Relaxed point defects in BaCaTi2O6 (Amm2)

Each is one defect in a periodic cell, named by the atoms that it adds and removes. Nearby atoms may have rearranged, and its site needn't be the most stable one. Unless it was free, the lattice is the bulk crystal's, which may come from another functional.

O in place of one Ti atom (Ba8Ca8O49Ti15, charge -3, atomic moments summing to 0.9 μB), loosely relaxed in r2SCAN:
80
Lattice="-7.7967 5.5806 -5.6348 -7.7967 5.5806 5.6348 7.7967 5.5806 -5.6348" pbc="T T T"
O -0.26 11.249 -8.556
Ba 0.007 8.455 -8.523
Ti -2.056 11.152 -8.43
Ca -3.93 8.419 -8.261
Ca -3.955 13.983 -8.304
O -2.289 12.56 -7.184
O 1.877 9.47 -7.105
O -1.983 9.743 -7.131
O -5.533 12.426 -7.061
O -3.896 8.664 -5.824
Ba -0.017 11.102 -5.762
O -0.045 8.221 -5.683
Ti 1.988 8.441 -5.652
Ba -7.749 5.552 -5.578
Ti -5.795 8.403 -5.632
Ti -2.034 8.37 -5.632
Ti -5.809 13.931 -5.608
Ca 3.834 5.581 -5.477
Ca -3.927 11.133 -5.491
Ca -4.107 5.528 -5.244
O -5.836 15.279 -4.458
O 5.578 6.929 -4.392
O -2.238 6.95 -4.376
O -5.578 7.124 -4.417
O -5.869 9.854 -4.409
O -2.147 12.497 -4.41
O -1.937 9.701 -4.307
O 2.203 7.023 -4.201
O -5.578 12.6 -4.246
O 3.849 5.207 -3.097
O -3.807 5.243 -2.977
O -3.879 10.871 -3.007
O 0.055 5.677 -2.912
Ba -7.783 8.29 -2.91
Ca -3.765 8.429 -2.859
Ba -0.002 8.361 -2.878
O -7.791 11.292 -2.923
Ti -2.095 5.551 -2.785
Ti 2.012 5.603 -2.816
Ti -9.796 11.137 -2.773
Ti -5.792 11.133 -2.777
Ti -2.013 11.166 -2.791
Ca -4.159 2.983 -2.68
O -5.515 7.195 -1.959
O 1.925 4.087 -1.639
O -2.157 7.021 -1.573
O -5.92 9.72 -1.579
O 1.947 9.673 -1.609
O -9.961 12.561 -1.57
O -2.158 12.571 -1.574
O -9.662 9.753 -1.536
O -1.883 9.804 -1.522
O -1.906 4.218 -1.44
O -13.382 12.441 -1.441
O -5.583 12.399 -1.403
O -5.445 6.427 -0.87
O -3.919 8.668 -0.259
O -11.667 8.64 -0.187
O -0.011 2.656 -0.115
O -3.876 2.982 -0.149
Ba -0.001 5.572 -0.06
O -7.724 8.188 -0.137
O 0.02 8.239 -0.117
Ti -2.016 2.756 0.005
Ti -9.85 8.363 0.01
Ti -2.072 8.362 -0.005
Ba -7.833 11.167 -0.045
Ti -5.796 8.422 0.09
Ca -3.721 5.363 0.2
O -2.183 6.93 1.227
O -5.921 9.846 1.183
O -1.911 4.132 1.302
O -5.852 4.263 1.253
O -9.656 9.698 1.293
O -1.957 9.69 1.271
O -5.567 7.178 1.522
O -3.867 5.288 2.614
O -7.767 5.681 2.707
Ti -5.78 5.572 2.847
Ba -7.829 8.368 2.771

Ba in place of one O atom (Ba9Ca8O47Ti16, charge +4), loosely relaxed in r2SCAN:
80
Lattice="-7.7967 5.5806 -5.6348 -7.7967 5.5806 5.6348 7.7967 5.5806 -5.6348" pbc="T T T"
Ti -2.053 11.108 -8.367
Ca -3.842 13.751 -8.37
O -1.846 9.761 -7.11
O -2.046 12.511 -7.128
O 1.748 9.617 -6.998
O -5.656 6.936 -6.922
O -3.886 8.64 -5.99
Ti -5.947 8.671 -6.005
O -7.752 8.293 -5.666
O -0.008 8.252 -5.575
Ti -2.033 8.409 -5.605
Ba -0.054 11.169 -5.58
Ti -5.78 13.955 -5.574
Ti 1.969 8.355 -5.517
Ca 3.91 5.511 -5.371
Ca -3.86 11.126 -5.421
O -5.71 9.582 -4.362
O -5.685 4.33 -4.337
Ba -4.689 6.958 -4.299
O -2.276 6.959 -4.333
O 2.272 7.006 -4.266
O 5.589 7.013 -4.334
O -2.051 9.739 -4.273
O -2.126 12.542 -4.312
O -5.665 12.616 -4.28
O -7.725 5.646 -2.962
O -0.007 5.717 -2.981
Ti 1.922 5.737 -2.866
Ti -9.744 11.135 -2.87
O -3.898 11.098 -2.937
O -7.769 11.174 -2.935
O 3.886 5.429 -2.846
Ba -7.831 8.38 -2.825
Ba -0.073 8.423 -2.798
Ti -1.99 11.258 -2.753
Ca -11.594 13.86 -2.771
Ba -7.85 13.873 -2.822
Ca -3.854 2.773 -2.727
Ti -2.062 5.57 -2.731
Ti -5.784 11.195 -2.709
O -3.924 5.243 -2.62
Ti -5.929 5.301 -2.525
Ca -3.742 8.861 -2.275
O 1.811 4.267 -1.643
O -5.659 6.947 -1.634
O -9.77 9.702 -1.583
O -1.82 4.225 -1.486
O -2.126 7.03 -1.501
O 2.024 6.993 -1.497
O -5.78 9.756 -1.505
O -9.881 12.488 -1.524
O -2.105 12.641 -1.526
O -1.982 9.885 -1.392
O -5.717 12.521 -1.433
Ca -11.538 10.667 -0.597
O -3.929 3.065 -0.253
O -11.694 8.392 -0.272
O -7.797 8.313 -0.065
O -3.892 8.522 -0.052
Ti -2.094 2.821 0.028
Ba -0.026 5.654 -0.023
Ti -9.784 8.322 0.026
O 0.012 8.369 -0.011
Ba -7.872 11.147 -0.04
Ba -0.047 11.162 -0.036
Ca -3.858 5.582 0.112
Ti -5.805 8.412 0.091
Ti -1.977 8.388 0.097
O -2.011 4.226 1.277
O -2.105 6.975 1.322
O -9.885 9.733 1.267
O -5.822 9.825 1.27
O -5.822 4.202 1.359
O -5.69 7.016 1.363
O -2.005 9.748 1.385
O -3.901 5.512 2.714
Ba -7.864 8.399 2.706
Ti -5.797 5.543 2.816
O -7.808 5.669 2.769
O -5.795 4.21 4.137

Ca in place of one O atom (Ba8Ca9O47Ti16, charge +4), loosely relaxed in r2SCAN:
80
Lattice="-7.7967 5.5806 -5.6348 -7.7967 5.5806 5.6348 7.7967 5.5806 -5.6348" pbc="T T T"
Ti -2.041 11.162 -8.348
Ca -3.897 8.495 -8.137
O 2.173 9.528 -7.56
O -1.969 9.724 -7.179
O -5.776 12.487 -7.084
O -2.019 12.496 -7.091
O 3.901 8.073 -5.977
O -3.899 13.905 -5.921
O -3.897 8.531 -5.815
O 0.043 8.356 -5.66
Ti 1.988 8.253 -5.586
Ti -5.774 8.39 -5.553
Ti -2.029 8.39 -5.553
Ti -5.747 13.937 -5.605
Ca 3.898 5.651 -5.463
Ca -3.902 11.13 -5.442
O 1.915 4.377 -4.394
O 5.885 4.368 -4.386
O -5.806 9.831 -4.387
O -1.988 9.825 -4.382
O -5.69 12.636 -4.272
O -2.107 12.63 -4.277
O -5.574 7.033 -4.216
O -2.215 7.027 -4.222
O 2.123 7.066 -4.202
O 5.681 7.057 -4.21
O -3.898 11.095 -2.956
O 3.899 5.405 -2.946
Ti -5.935 5.538 -2.932
Ti -1.861 5.534 -2.928
O -7.738 5.609 -2.884
O -0.058 5.61 -2.884
O -7.833 11.125 -2.939
O 0.042 11.124 -2.942
Ba -7.842 8.375 -2.838
Ba 0.041 8.375 -2.839
Ca -11.694 8.467 -2.799
Ti -5.814 11.079 -2.777
Ti -1.988 11.076 -2.779
Ti -9.785 11.218 -2.765
Ca -3.895 13.532 -2.815
Ba -7.776 13.908 -2.815
Ti 2.042 5.58 -2.712
Ca -3.901 8.295 -2.573
O -2.156 3.951 -1.897
O -9.895 9.738 -1.657
O 1.971 4.135 -1.551
O -5.799 9.602 -1.603
O -1.996 9.606 -1.597
O -5.352 6.597 -1.498
O -2.452 6.598 -1.503
O -5.83 12.361 -1.436
O -1.962 12.365 -1.446
O -13.549 12.512 -1.411
O -9.836 12.52 -1.418
Ca -3.9 4.666 -0.842
Ca -11.696 11.092 -0.215
O -7.817 8.399 -0.095
O 0.022 8.396 -0.098
Ba -7.875 11.187 -0.072
Ti -1.99 2.676 0.046
O -0.032 2.773 -0.024
Ba -7.724 5.593 -0.026
Ba -0.073 5.595 -0.025
Ti -9.852 8.354 0.03
O -3.897 8.617 -0.021
Ti -5.873 8.587 0.096
Ti -1.926 8.585 0.097
Ca -3.901 6.509 0.667
O -5.513 4.281 1.017
O -2.275 4.275 1.032
O -13.382 9.919 1.118
O -10.015 9.909 1.137
O -5.824 7.183 1.406
O -1.968 7.175 1.401
O -3.897 5.771 2.757
Ba -7.816 8.324 2.82
Ti -5.812 5.636 2.871
O -5.694 4.149 3.965
Ba -7.726 5.606 5.562

Ca in place of one Ti atom (Ba8Ca9O48Ti15, charge -2), loosely relaxed in r2SCAN:
80
Lattice="-7.7967 5.5806 -5.6348 -7.7967 5.5806 5.6348 7.7967 5.5806 -5.6348" pbc="T T T"
Ba 0.012 8.388 -8.454
Ti -2.04 11.162 -8.385
Ca -3.903 8.454 -8.322
O -1.936 9.735 -7.159
O -5.587 12.569 -7.194
O -2.291 12.516 -7.086
O 1.936 9.62 -6.994
O -3.885 8.721 -5.875
O -0.04 8.238 -5.688
Ba 0.01 11.131 -5.674
Ti -5.762 8.427 -5.636
Ti -2.035 8.384 -5.579
Ti 1.997 8.418 -5.59
Ti -5.771 13.91 -5.627
Ca -3.86 5.5 -5.481
Ca -3.875 11.135 -5.497
Ca 3.858 5.576 -5.45
O -5.508 7.014 -4.542
O -5.622 12.495 -4.373
O -5.957 15.209 -4.415
O 2.168 6.934 -4.325
O -2.216 7.016 -4.302
O 5.572 7.009 -4.293
O -5.875 9.747 -4.311
O 1.892 9.737 -4.272
O -1.926 9.786 -4.346
O -2.156 12.577 -4.295
O -3.733 5.093 -3.142
O 3.868 5.262 -3.044
O -3.887 10.91 -3.032
O -0.011 5.702 -2.881
O -8.007 5.762 -2.878
O -7.799 11.279 -2.887
Ca -5.799 5.627 -2.848
Ti -2.039 5.565 -2.76
Ti 2 5.573 -2.832
Ba -7.776 8.397 -2.84
Ba -0.01 8.369 -2.84
Ti -9.817 11.154 -2.768
Ti -5.771 11.166 -2.783
Ti -2.011 11.168 -2.766
Ca -11.706 8.407 -2.665
Ca -3.906 2.828 -2.572
Ca -3.874 8.503 -2.564
O -1.914 4.151 -1.494
O 1.905 4.222 -1.513
O -2.287 6.939 -1.471
O -9.73 9.737 -1.547
O -1.951 9.746 -1.539
O -5.839 9.815 -1.504
O -10.019 12.507 -1.483
O -5.573 12.528 -1.52
O -2.204 12.521 -1.479
O -5.439 7.161 -1.368
O -11.682 8.648 -0.152
O -0.003 2.669 -0.073
O -3.88 3.038 -0.083
O -7.785 8.223 -0.122
O -0.039 8.223 -0.125
Ba 0.003 5.567 -0.041
Ti -5.766 8.342 0.036
Ti -9.8 8.371 0.048
O -3.874 8.761 -0.04
Ba -7.777 11.161 -0.03
Ba 0.004 11.155 -0.023
Ti -2.01 2.803 0.074
Ti -2.019 8.388 0.077
Ca -3.907 5.546 0.159
O -9.594 9.756 1.233
O -1.886 4.201 1.304
O -5.609 6.957 1.312
O -2.196 6.988 1.337
O -5.936 9.767 1.34
O -1.865 9.762 1.309
O -3.893 5.281 2.605
O -7.808 5.683 2.751
Ba -7.79 8.384 2.799
Ti -5.773 5.582 2.861
O -5.599 7.015 4.035
O -5.854 4.213 4.127

Ti in place of one O atom (Ba8Ca8O47Ti17, charge +2), relaxed in r2SCAN:
80
Lattice="-7.7967 5.5806 -5.6348 -7.7967 5.5806 5.6348 7.7967 5.5806 -5.6348" pbc="T T T"
Ti 0.012 10.254 -8.67
Ti -2.277 11.403 -8.44
O -1.472 9.966 -7.36
O 1.485 9.962 -7.355
O -5.538 12.534 -7.128
O -2.412 12.611 -7.065
O -3.812 8.755 -6.039
O 0.001 8.231 -5.683
Ti -5.711 8.429 -5.677
Ca -3.827 5.554 -5.566
Ca 3.824 5.557 -5.569
Ti -2.008 8.361 -5.587
Ti 2 8.362 -5.589
Ti -5.853 13.975 -5.567
Ca -3.937 11.19 -5.47
O -1.97 9.789 -4.354
O -5.467 7.031 -4.336
O -2.261 7.045 -4.313
O 2.26 7.048 -4.314
O 5.487 7.029 -4.342
O -5.728 9.753 -4.336
O -5.679 12.544 -4.284
O -2.155 12.593 -4.278
O -9.317 15.364 -4.3
O -6.27 15.363 -4.302
O -3.838 5.07 -3.061
O 3.844 5.083 -3.067
O -3.869 10.995 -2.982
O 0 5.739 -2.882
Ba -7.794 8.339 -2.885
O -7.794 10.944 -2.858
Ti -1.996 5.554 -2.764
Ti 2 5.554 -2.767
Ti -5.507 5.829 -2.802
Ba -0.001 8.38 -2.847
Ti -9.875 11.034 -2.788
Ti -5.718 11.035 -2.788
Ti -2 11.175 -2.795
Ba -7.801 13.337 -2.761
Ca -11.673 13.855 -2.812
Ca -3.922 13.851 -2.814
Ca -11.829 8.501 -2.635
Ca -3.764 8.508 -2.636
O -1.855 4.202 -1.496
O 1.868 4.205 -1.5
O -2.258 6.951 -1.496
O -9.887 9.705 -1.496
O -5.699 9.71 -1.492
O -1.98 9.769 -1.513
O -9.959 12.476 -1.48
O -5.635 12.482 -1.48
O -13.41 12.556 -1.496
O -2.167 12.562 -1.498
O -5.377 7.034 -1.424
O -3.976 3.168 -0.398
O 0.002 8.184 -0.171
O -7.792 8.285 -0.132
O 0.025 2.736 -0.034
Ti -2.098 2.851 -0.046
Ba 0.001 5.535 -0.026
Ba -7.795 11.117 -0.012
Ba -7.799 5.648 0.072
Ti -9.841 8.411 0.075
Ti -5.753 8.412 0.075
Ti -1.942 8.4 0.072
O -11.768 8.709 0.147
Ca -3.854 5.613 0.166
O -3.82 8.714 0.151
O -5.826 4.21 1.276
O -2.05 4.169 1.295
O -2.116 6.963 1.349
O -9.622 9.804 1.289
O -5.968 9.806 1.293
O -5.634 7.015 1.359
O -3.923 5.399 2.643
Ti -5.792 5.592 2.842
O -7.792 5.667 2.755
Ba -7.794 8.394 2.778
O -5.813 4.187 4.122
Ba -7.795 5.732 5.419

Ti in place of one O atom (Ba8Ca8O47Ti17, charge +4), loosely relaxed in r2SCAN:
80
Lattice="-7.7967 5.5806 -5.6348 -7.7967 5.5806 5.6348 7.7967 5.5806 -5.6348" pbc="T T T"
Ti -2.036 11.161 -8.363
Ca -3.904 8.448 -8.191
O -1.939 9.722 -7.189
O -5.734 12.506 -7.095
O -2.06 12.512 -7.101
O -5.767 6.94 -7.002
O -2.024 6.945 -7.006
O -3.898 8.594 -5.824
O 0.101 8.373 -5.704
Ti -5.79 8.428 -5.609
Ti -2.023 8.431 -5.614
Ti 2.04 8.385 -5.55
Ti -5.776 13.918 -5.627
Ca 3.898 5.665 -5.46
Ca -3.905 11.123 -5.485
O 5.837 4.349 -4.384
O 1.964 4.357 -4.387
O -5.874 9.833 -4.409
O -1.919 9.829 -4.407
O -5.697 12.639 -4.282
O -2.098 12.635 -4.285
O -5.586 7.083 -4.196
O -2.205 7.079 -4.198
O 2.231 7.098 -4.238
O 5.571 7.09 -4.245
Ti -5.886 5.565 -3.08
Ti -1.914 5.567 -3.08
O -3.898 11.022 -3.087
O 3.898 5.382 -2.895
O -7.746 5.637 -2.876
O -0.043 5.636 -2.874
Ba -7.846 8.385 -2.864
Ba 0.047 8.384 -2.868
O -7.784 11.166 -2.868
O -0.008 11.165 -2.871
Ti -5.786 11.042 -2.766
Ti -2.016 11.04 -2.77
O -11.693 11.287 -2.764
Ca -3.897 13.454 -2.815
Ba -7.734 13.922 -2.823
Ti 2.028 5.58 -2.726
Ca -11.695 8.445 -2.733
Ti -9.758 11.192 -2.73
Ca -3.9 8.224 -2.562
O -5.539 3.97 -1.879
O -2.233 3.971 -1.849
O 1.942 4.136 -1.557
O -5.753 9.555 -1.601
O -2.041 9.557 -1.6
O -9.838 9.733 -1.6
O -5.218 6.428 -1.469
O -2.575 6.433 -1.465
Ti -3.891 4.838 -1.398
O -5.626 12.34 -1.417
O -2.166 12.342 -1.423
O -3.896 2.974 -0.326
O -11.695 8.413 -0.223
Ca -11.699 11.046 -0.211
O -0.088 2.788 -0.065
O -7.766 8.354 -0.109
O -0.026 8.352 -0.112
Ba -7.779 11.213 -0.078
Ba -7.714 5.609 -0.036
Ba -0.086 5.609 -0.036
Ti -9.824 8.337 0.008
O -3.897 8.461 -0.012
Ti -2.04 2.806 0.081
Ti -5.826 8.535 0.135
Ti -1.973 8.53 0.134
Ca -3.901 6.215 0.708
O -13.524 9.913 1.098
O -9.867 9.905 1.109
O -5.662 4.311 1.222
O -2.129 4.303 1.228
O -2.004 7.143 1.445
O -5.787 7.151 1.451
Ba -7.861 8.34 2.811
Ti -5.839 5.609 2.904
O -5.752 4.147 4.028
Ba -7.82 5.629 5.553

Ti in place of one O atom (Ba8Ca8O47Ti17, charge +6), loosely relaxed in r2SCAN:
80
Lattice="-7.7967 5.5806 -5.6348 -7.7967 5.5806 5.6348 7.7967 5.5806 -5.6348" pbc="T T T"
Ti -2.06 11.155 -8.333
Ca -3.9 8.36 -8.159
O -1.935 9.741 -7.145
O -5.722 12.539 -7.109
O -2.072 12.538 -7.109
O -5.739 6.962 -7.005
O -2.055 6.962 -7.005
O -3.898 8.599 -5.778
O 0.128 8.358 -5.711
Ti -5.769 8.425 -5.606
Ti -2.029 8.426 -5.606
Ti -5.789 13.934 -5.638
Ca 3.899 5.577 -5.519
Ti 1.997 8.323 -5.511
Ca -3.899 11.089 -5.512
O 1.975 4.362 -4.354
O 5.824 4.361 -4.354
O -5.885 9.811 -4.369
O -1.91 9.811 -4.369
O -5.765 12.632 -4.303
O -5.597 7.091 -4.157
O -2.2 7.093 -4.155
O 2.254 7.087 -4.233
O 5.544 7.087 -4.231
Ti -5.975 5.589 -3.107
Ti -1.822 5.589 -3.107
O -3.897 11.026 -3.117
Ca -3.898 13.403 -3.052
O 3.898 5.378 -2.853
O -7.76 5.635 -2.868
O -0.038 5.636 -2.867
Ba -7.832 8.415 -2.844
Ba 0.036 8.418 -2.848
Ti -5.781 11.065 -2.755
Ti -2.017 11.065 -2.755
Ti -9.753 11.159 -2.761
O -7.759 11.198 -2.82
O -11.693 11.263 -2.817
Ba -7.753 13.907 -2.817
Ti 2.06 5.575 -2.699
Ca -11.694 8.427 -2.705
Ca -3.899 8.278 -2.578
O -5.36 3.887 -2.141
O -2.439 3.889 -2.143
O -5.729 9.603 -1.564
O -2.065 9.605 -1.563
O -9.858 9.733 -1.593
O 1.934 4.161 -1.511
O -5.185 6.276 -1.518
O -2.612 6.273 -1.517
Ti -3.898 4.655 -1.388
O -5.544 12.41 -1.38
O -2.25 12.411 -1.38
Ca -11.695 11.037 -0.282
O -0.126 2.777 -0.074
O -3.897 3.356 -0.085
O -11.694 8.405 -0.128
O -7.754 8.38 -0.104
O -3.897 8.429 -0.056
O -0.038 8.381 -0.106
Ba -7.776 11.211 -0.11
Ba -7.753 5.626 0.005
Ba -0.044 5.631 0.007
Ti -9.807 8.354 -0.002
Ti -1.997 2.742 0.126
Ti -5.822 8.553 0.165
Ti -1.974 8.553 0.165
Ca -3.897 6.208 0.665
O -13.51 9.972 1.07
O -9.876 9.972 1.07
O -5.807 4.303 1.275
O -1.986 4.3 1.278
O -9.826 7.052 1.333
O -5.781 7.141 1.437
O -2.009 7.138 1.434
O -7.831 5.618 2.813
Ba -7.841 8.325 2.823
Ti -5.842 5.577 2.872
O -5.733 4.151 4.039
Ba -7.816 5.628 5.521

Ti in place of one O atom (Ba8Ca8O47Ti17, charge +3, atomic moments summing to 0.9 μB), loosely relaxed in r2SCAN:
80
Lattice="-7.7967 5.5806 -5.6348 -7.7967 5.5806 5.6348 7.7967 5.5806 -5.6348" pbc="T T T"
Ti 0.02 10.261 -8.678
Ti -2.303 11.4 -8.46
O -1.447 9.994 -7.389
O 1.466 9.986 -7.38
O -5.551 12.535 -7.128
O -2.417 12.598 -7.085
O -3.81 8.746 -6.036
O 0.001 8.229 -5.69
Ti -5.715 8.436 -5.667
Ca -3.818 5.553 -5.575
Ca 3.811 5.554 -5.577
Ti -2.011 8.355 -5.57
Ti 1.992 8.357 -5.573
Ti -5.857 13.974 -5.551
Ca -3.931 11.18 -5.462
O -1.967 9.781 -4.359
O -5.447 7.032 -4.331
O -2.256 7.035 -4.306
O 2.252 7.039 -4.309
O 5.477 7.025 -4.344
O -5.73 9.756 -4.339
O -5.687 12.562 -4.284
O -2.159 12.593 -4.287
O -9.308 15.389 -4.301
O -6.271 15.393 -4.306
O 3.846 5.082 -3.061
O -3.837 5.067 -3.048
O -3.867 10.99 -2.992
O 0.001 5.726 -2.884
Ba -7.797 8.342 -2.88
O -7.793 10.936 -2.855
Ti 1.987 5.567 -2.751
Ti -5.48 5.831 -2.819
Ba -0.002 8.388 -2.843
Ti -9.886 11.026 -2.775
Ti -5.709 11.029 -2.773
Ti -2 11.174 -2.786
Ca -3.913 13.846 -2.807
Ca -11.688 13.854 -2.799
Ti -1.987 5.566 -2.749
Ba -7.802 13.329 -2.749
Ca -11.835 8.512 -2.625
Ca -3.759 8.521 -2.626
O -1.854 4.204 -1.492
O 1.873 4.208 -1.499
O -2.245 6.952 -1.495
O -9.887 9.699 -1.498
O -5.697 9.705 -1.494
O -1.975 9.78 -1.511
O -9.962 12.464 -1.485
O -5.633 12.472 -1.485
O -13.407 12.552 -1.501
O -2.166 12.563 -1.508
O -5.37 7.023 -1.439
O -3.976 3.158 -0.393
O 0.003 8.188 -0.167
O -7.789 8.284 -0.141
O 0.041 2.733 -0.035
Ti -2.112 2.859 -0.041
Ba 0.003 5.531 -0.012
Ba -7.798 11.112 -0.008
Ba -7.795 5.652 0.078
Ti -9.843 8.408 0.083
Ti -5.756 8.409 0.086
Ti -1.942 8.4 0.09
O -11.774 8.705 0.121
O -3.813 8.709 0.128
Ca -3.866 5.611 0.173
O -5.83 4.201 1.27
O -2.044 4.167 1.289
O -2.109 6.977 1.349
O -9.638 9.796 1.291
O -5.952 9.802 1.293
O -5.63 7.016 1.354
O -3.925 5.39 2.631
O -7.792 5.668 2.753
Ba -7.793 8.388 2.773
Ti -5.793 5.592 2.85
O -5.819 4.196 4.122
Ba -7.798 5.731 5.409

Ti in place of one O atom (Ba8Ca8O47Ti17, charge +5, atomic moments summing to 0.8 μB), loosely relaxed in r2SCAN:
80
Lattice="-7.7967 5.5806 -5.6348 -7.7967 5.5806 5.6348 7.7967 5.5806 -5.6348" pbc="T T T"
Ti -2.053 11.163 -8.348
Ca -3.904 8.426 -8.169
O 2.284 9.522 -7.578
O -1.938 9.732 -7.174
O -5.736 12.517 -7.096
O -2.058 12.521 -7.101
O -5.762 6.952 -7.012
O -2.03 6.957 -7.015
O -3.899 8.584 -5.805
O 0.105 8.37 -5.699
Ti -5.787 8.425 -5.6
Ti -2.024 8.427 -5.602
Ti -5.771 13.922 -5.623
Ca 3.899 5.657 -5.471
Ti 2.024 8.364 -5.541
Ca -3.904 11.113 -5.473
O 1.963 4.374 -4.379
O 5.838 4.368 -4.375
O -5.875 9.826 -4.398
O -1.919 9.822 -4.395
O -5.695 12.635 -4.288
O -2.099 12.631 -4.291
O -5.598 7.076 -4.181
O -2.197 7.073 -4.183
O 2.236 7.1 -4.231
O 5.565 7.095 -4.236
Ti -5.952 5.57 -3.071
Ti -1.844 5.57 -3.069
O -3.898 11.001 -3.074
O 3.898 5.377 -2.886
O -7.753 5.639 -2.878
O -0.042 5.641 -2.877
Ba -7.853 8.4 -2.853
Ba 0.055 8.401 -2.858
O -7.785 11.169 -2.87
Ti -5.789 11.039 -2.76
Ti -2.012 11.037 -2.762
O -11.693 11.3 -2.787
Ca -3.895 13.417 -2.839
Ba -7.744 13.906 -2.819
Ti 2.052 5.583 -2.713
Ca -11.694 8.462 -2.737
Ti -9.76 11.199 -2.739
Ca -3.9 8.253 -2.566
O -2.269 3.945 -1.923
O -5.763 9.555 -1.594
O -2.031 9.557 -1.591
O -9.846 9.746 -1.604
O 1.938 4.148 -1.543
O -5.196 6.372 -1.511
O -2.602 6.375 -1.512
Ti -3.896 4.747 -1.355
O -5.627 12.342 -1.409
O -2.165 12.344 -1.415
O -3.897 2.989 -0.329
O -11.695 8.423 -0.225
Ca -11.697 11.042 -0.242
O -0.095 2.788 -0.061
O -7.776 8.373 -0.093
O -0.015 8.372 -0.097
Ba -7.793 11.212 -0.094
Ba -7.728 5.615 -0.015
Ba -0.071 5.619 -0.014
Ti -9.828 8.341 0.012
O -3.897 8.467 -0.031
Ti -2.025 2.785 0.092
Ti -5.83 8.557 0.147
Ti -1.968 8.555 0.147
Ca -3.899 6.241 0.694
O -13.48 9.934 1.112
O -9.912 9.927 1.123
O -5.654 4.319 1.195
O -2.136 4.312 1.201
O -2 7.148 1.432
O -5.79 7.155 1.438
O -7.803 5.587 2.762
Ba -7.85 8.323 2.818
Ti -5.837 5.615 2.894
O -5.742 4.159 4.023
Ba -7.804 5.628 5.537

Ti in place of one Ba atom (Ba7Ca8O48Ti17, charge +2), loosely relaxed in r2SCAN:
80
Lattice="-7.7967 5.5806 -5.6348 -7.7967 5.5806 5.6348 7.7967 5.5806 -5.6348" pbc="T T T"
Ca -3.952 8.328 -8.374
Ca 3.944 8.325 -8.39
Ti -2.158 11.165 -8.387
O -2.091 9.697 -7.224
O -2.329 12.521 -7.16
O -5.517 12.463 -7.119
O 0.003 8.313 -5.777
Ca -3.925 5.659 -5.625
Ca 3.917 5.654 -5.625
O -3.937 8.285 -5.564
Ti -5.776 8.374 -5.634
Ti -2.006 8.369 -5.585
Ti 2 8.373 -5.585
Ti -5.892 14.075 -5.639
O 3.939 8.273 -5.539
Ca -3.94 11.294 -5.466
Ti -7.783 5.972 -4.727
O -9.243 15.587 -4.579
O -6.357 15.601 -4.604
O -5.92 9.714 -4.365
O -1.963 9.777 -4.418
O 5.988 6.845 -4.327
O -5.967 6.857 -4.315
O -2.013 6.956 -4.288
O 2.007 6.963 -4.275
O -2.148 12.576 -4.344
O -5.698 12.71 -4.285
O -3.901 5.285 -3.246
O 3.9 5.297 -3.236
O -3.919 10.97 -3.101
O -7.787 5.766 -2.86
Ba -0.006 8.395 -2.892
O -7.789 11.242 -2.859
Ti -1.997 5.596 -2.799
O -0.001 5.631 -2.775
Ti 1.984 5.605 -2.798
Ti -9.828 11.19 -2.779
Ti -5.771 11.189 -2.774
Ti -1.981 11.155 -2.77
Ba -7.799 13.956 -2.849
Ti -5.637 5.586 -2.744
Ca -11.722 8.518 -2.673
Ba -7.794 8.494 -2.742
Ca -3.873 8.523 -2.654
O 2.043 9.66 -1.65
O -5.699 4.102 -1.6
O -2.046 9.677 -1.634
O -2.025 4.097 -1.482
O 2.017 4.088 -1.489
O -5.454 6.928 -1.512
O -2.28 6.887 -1.501
O -9.833 9.768 -1.514
O -5.75 9.765 -1.517
O -13.348 12.475 -1.53
O -9.998 12.517 -1.493
O -5.588 12.511 -1.483
O -2.245 12.493 -1.542
O 0 8.156 -0.258
O 0.009 2.194 -0.071
O -7.784 8.28 -0.118
Ti -2.025 2.787 0.003
Ba -7.801 5.596 -0.034
Ba -0.002 5.588 -0.013
Ti -1.913 8.503 0.006
O -11.754 8.702 0.038
O -3.836 8.694 0.04
Ba -7.802 11.17 -0.022
Ti -9.849 8.445 0.085
Ti -5.763 8.446 0.094
Ca -3.86 5.731 0.17
O -5.831 4.207 1.205
O -1.867 4.125 1.275
O -5.646 7.005 1.307
O -2.091 7.113 1.341
O -9.634 9.746 1.341
O -5.956 9.76 1.339
O -3.875 5.383 2.535
O -7.796 5.628 2.711
Ba -7.802 8.318 2.815
Ti -5.824 5.569 2.865
